Relaxed point defects in Cu2CdGeS4 (I-42m)

Each is one defect in a periodic cell, named by the atoms that it adds and removes. Nearby atoms may have rearranged, and its site needn't be the most stable one. Unless it was free, the lattice is the bulk crystal's, which may come from another functional.

S in place of one Cu atom (Cd6Cu11Ge6S25, charge +1), loosely relaxed in r2SCAN+rVV10:
48
Lattice="2.7388 -8.2163 -5.2038 2.7388 8.2163 -5.2038 8.2163 -2.7388 5.2038" pbc="T T T"
Cu 5.451 -2.791 -7.807
S 4.247 4.371 -6.661
S 6.685 -4.252 -6.575
S 4.206 -1.304 -6.609
S 9.72 -1.349 -6.649
S 6.909 0.951 -6.488
Ge 5.413 -5.502 -5.221
Cd 8.233 -2.775 -5.194
Cd 13.59 -2.681 -5.198
Ge 5.47 -0.107 -5.183
Ge 10.911 -0.09 -5.218
Cd 8.151 2.734 -5.176
S 4.303 -3.915 -3.854
S 6.629 -6.692 -3.77
S 9.702 -4.318 -3.812
S 6.782 -1.252 -3.781
S 12.099 -1.279 -3.797
S 4.254 1.241 -3.842
S 9.709 1.225 -3.844
S 6.663 4.248 -3.788
S 4.136 6.723 -3.837
Cu 5.545 -8.371 -2.692
Cu 8.186 -5.521 -2.599
Cu 10.925 -2.821 -2.625
Cu 2.752 0.022 -2.617
Cu 8.255 0.006 -2.604
Cu 5.456 2.736 -2.581
Cu 5.613 -2.636 -2.502
S 3.193 -4.941 -2.2
S 9.415 -7.053 -1.431
S 6.969 -4.032 -1.364
S 9.445 -1.545 -1.435
S 4.016 -1.424 -1.377
S 1.453 1.473 -1.411
S 6.968 1.477 -1.43
S 9.482 3.94 -1.416
Cd 10.753 -5.421 -0.116
Cd 10.938 -0.086 -0.056
Ge 8.177 -2.72 -0.008
Cd 5.473 0.09 0.049
Ge 8.217 2.702 -0.028
Ge 2.777 -2.618 0.05
S 9.489 1.443 1.34
S 9.435 -3.928 1.415
S 6.943 -1.484 1.381
Cu 8.181 -5.488 2.527
Cu 5.525 -2.806 2.563
Cu 8.222 -0.012 2.566
